Relaxed structures from a DFT study of the aqueous cleavage of the Sc-O bond of Sc(OH)F(H2O)-OSc(OH)2(H2O) (a cluster model of Sc2O3) by HF2⁻; 3 further explicit waters

They can include metastable forms and fragments. Learned potentials proposed many of the starting structures.

The reactants' complex (3 F, 14 H, 9 O and 2 Sc atoms, charge -1, singlet), relaxed in B3LYP-D4 in a continuum of water:
28
pbc="F F F"
O 0.513 2.591 2.689
Sc -0.066 1.524 1.171
O -0.526 2.607 -0.446
O -2.196 1.301 1.552
O -0.067 -0.531 1.667
Sc 0.591 -1.973 0.314
O 0.101 -3.743 0.914
O 1.491 -2.027 -1.685
F 2.431 -1.57 0.89
F -3.147 -0.718 0.542
F 1.99 0.372 -2.217
O -0.643 0.69 -2.38
O -1.173 -1.461 -0.848
O 1.869 1.04 0.244
H 0.816 3.51 2.666
H 0.132 3.217 -0.808
H -2.641 0.459 1.129
H -2.765 2.059 1.346
H 0.604 -4.333 1.493
H 1.745 -1.079 -1.969
H -1.98 -1.197 -0.292
H -0.864 -0.797 2.15
H -0.713 1.422 -1.711
H 0.337 0.574 -2.454
H 0.929 -2.376 -2.394
H -1.014 -0.688 -1.462
H 2.33 0.275 0.649
H 1.914 0.852 -0.749

The products' complex (3 F, 14 H, 9 O and 2 Sc atoms, charge -1, singlet), relaxed in B3LYP-D4 in a continuum of water:
28
pbc="F F F"
O -1.28 1.264 -0.49
Sc -1.408 0.282 1.311
O -2.055 -1.539 0.017
O -3.167 0.112 2.211
O 0.068 -1.08 1.733
Sc 1.61 -0.677 -2.172
O -0.565 -0.153 -2.574
O 1.355 1.031 -0.783
F 3.395 -1.001 -1.456
F 2.144 0.547 -3.603
F 1.41 -2.25 -3.314
O 0.714 -1.971 -0.557
O 2.05 1.49 1.797
O -0.549 1.781 2.372
H -1.624 2.16 -0.605
H -2.727 -1.357 -0.658
H -3.477 0.758 2.861
H -1.149 -0.915 -2.702
H -0.976 0.393 -1.833
H 1.749 1.132 0.122
H 0.394 1.273 -0.66
H -1.272 -1.869 -0.469
H 0.565 -1.634 0.406
H 1.055 -2.876 -0.493
H 1.098 1.659 2.069
H 0.814 -0.72 2.234
H 2.506 2.337 1.906
H -0.679 1.823 3.33

An intermediate (3 F, 14 H, 9 O and 2 Sc atoms, charge -1, singlet), relaxed in B3LYP-D4 in a continuum of water:
28
pbc="F F F"
O 1.165 1.959 0.56
Sc -0.544 1.88 -0.474
O -1.261 3.502 -1.319
O -1.714 2.083 1.368
O -1.384 0.002 -0.489
Sc -1 -1.518 1.004
O -1.523 -0.188 2.486
O -0.193 -2.578 -0.818
F -0.337 -3.04 2.063
F -2.781 -2.3 0.747
F 1.247 -1.15 -2.374
O 3.034 -1.449 -0.496
O 1.072 -0.64 1.233
O 0.458 1.223 -2.299
H 1.26 2.54 1.327
H -1.692 4.243 -0.872
H -2.309 -0.394 3.011
H -1.475 2.793 1.982
H -1.669 1.191 1.9
H 0.357 -2.031 -1.46
H 1.789 -1.034 0.677
H -1.607 -0.362 -1.358
H 3.289 -2.383 -0.477
H 2.425 -1.359 -1.278
H 0.313 -3.387 -0.652
H 1.154 0.343 1.073
H 0.802 0.264 -2.347
H 1.124 1.791 -2.715

An intermediate (3 F, 14 H, 9 O and 2 Sc atoms, charge -1, singlet), relaxed in B3LYP-D4 in a continuum of water:
28
pbc="F F F"
O -2.044 1.138 0.959
Sc -0.832 -0.467 0.986
O -1.339 -2.397 0.927
O 1.131 -0.076 1.339
O -0.564 -0.318 -1.059
Sc 0.225 1.306 -2.22
O 1.417 1.883 -0.37
O -1.469 2.389 -1.227
F -0.855 0.833 -3.784
F 1.812 0.21 -2.702
F 0.811 3.051 -2.92
O 0.525 -3.421 -0.844
O 2.526 -1.422 -0.622
O -1.246 -0.564 3.215
H -2.674 1.454 1.619
H -1.584 -2.935 1.691
H 1.497 0 2.23
H 1.375 1.193 0.364
H 1.176 2.727 0.038
H -1.761 1.984 -0.341
H -1.345 3.337 -1.071
H -0.146 -3.12 -0.183
H -0.338 -1.172 -1.461
H 1.25 -2.76 -0.773
H 2.323 -0.852 -1.397
H 2.093 -0.955 0.134
H -1.114 0.238 3.746
H -0.848 -1.287 3.727

An intermediate (3 F, 14 H, 9 O and 2 Sc atoms, charge -1, singlet), relaxed in B3LYP-D4 in a continuum of water:
28
pbc="F F F"
O -2.157 0.892 0.935
Sc -0.83 -0.531 1.546
O -1.065 -2.503 1.182
O 1.136 0.032 1.553
O -0.528 -0.489 -0.875
Sc 0.325 1.343 -2.053
O 1.234 1.975 -0.127
O -1.485 2.224 -1.132
F -0.708 0.687 -3.569
F 1.941 0.246 -2.32
F 0.883 3.015 -2.859
O 0.595 -2.878 -0.899
O 2.76 -1.273 -0.211
O -1.226 -0.533 3.479
H -2.71 1.349 1.584
H 0.051 -2.942 -0.067
H 1.565 0.203 2.404
H 0.852 2.764 0.284
H 1.239 1.252 0.592
H -2.254 2.325 -1.712
H -1.814 1.73 -0.287
H -1.211 -3.116 1.916
H -0.07 -1.365 -1.064
H 1.458 -2.498 -0.611
H 2.576 -0.729 -1.008
H -1.433 -0.61 -1.21
H 2.223 -0.825 0.493
H -1.345 0.252 4.032
